Relaxed point defects in Zr5NbC6 (C2/m)

Each is one defect in a periodic cell, named by the atoms that it adds and removes. Nearby atoms may have rearranged, and its site needn't be the most stable one. Unless it was free, the lattice is the bulk crystal's, which may come from another functional.

One interstitial C atom (C37Nb6Zr30), relaxed in LDA with the lattice free:
73
Lattice="8.4647 4.9316 -0.0313 8.4276 -4.8672 0.0004 3.7736 0.0489 -10.6991" pbc="T T T"
Zr 12.199 -4.806 -10.691
Zr 9.398 -3.185 -10.69
Zr 9.388 0.048 -10.705
Zr 15.012 0.067 -10.698
Zr 6.574 1.676 -10.704
Zr 12.208 1.69 -10.699
Zr 9.364 3.233 -10.45
C 13.136 -3.221 -9.357
C 10.344 -1.553 -9.358
C 13.12 0.086 -9.378
C 18.741 0.087 -9.353
C 15.996 1.686 -9.384
C 13.166 3.376 -9.381
C 15.934 -1.521 -9.303
C 7.474 0.043 -9.345
C 10.368 1.63 -9.3
Zr 14.087 1.711 -8.055
Zr 11.261 -3.2 -8.03
Zr 8.445 -1.575 -8.039
Zr 14.061 -1.551 -8.043
Nb 5.636 0.039 -8.026
Nb 11.273 0.06 -8.039
Nb 16.888 0.099 -8.011
Zr 8.442 1.66 -7.998
Zr 11.297 3.334 -8.013
C 15.06 0.092 -6.75
C 9.371 -3.236 -6.727
C 6.548 -1.547 -6.737
C 12.18 -1.538 -6.72
C 3.804 0.045 -6.726
C 9.427 0.052 -6.712
C 6.556 1.647 -6.723
C 12.193 1.669 -6.742
C 9.388 3.35 -6.726
Zr 7.518 -3.173 -5.41
Zr 13.128 -3.195 -5.375
Zr 10.328 -1.572 -5.376
Zr 15.948 -1.558 -5.382
Zr 1.895 0.023 -5.355
Zr 7.512 0.054 -5.37
Zr 13.14 0.067 -5.391
Zr 10.331 1.689 -5.366
Zr 13.146 3.34 -5.388
C 14.094 -1.528 -4.103
C 16.91 0.124 -4.069
C 14.116 1.74 -4.066
C 11.27 -3.241 -4.001
C 8.474 -1.528 -4.007
C 5.596 0.036 -4.009
C 11.233 0.05 -4.003
C 8.459 1.653 -4.001
C 11.28 3.328 -4.006
Nb 15.167 0.329 -2.913
Zr 9.415 -3.185 -2.699
Zr 12.204 -1.614 -2.707
Zr 6.572 -1.541 -2.7
Nb 3.755 0.03 -2.672
Nb 9.395 0.059 -2.699
Zr 6.534 1.657 -2.708
Zr 12.209 1.692 -2.725
Zr 9.398 3.32 -2.723
C 14.321 -1.13 -1.765
C 7.49 -3.234 -1.401
C 4.667 -1.604 -1.364
C 10.308 -1.556 -1.377
C 13.362 -0.082 -1.403
C 1.889 0.003 -1.362
C 7.534 0.047 -1.373
C 10.308 1.647 -1.392
C 7.281 3.429 -1.409
C 4.617 1.523 -1.346
Zr 8.435 -1.602 -0.019
Zr 11.255 3.284 -0.041
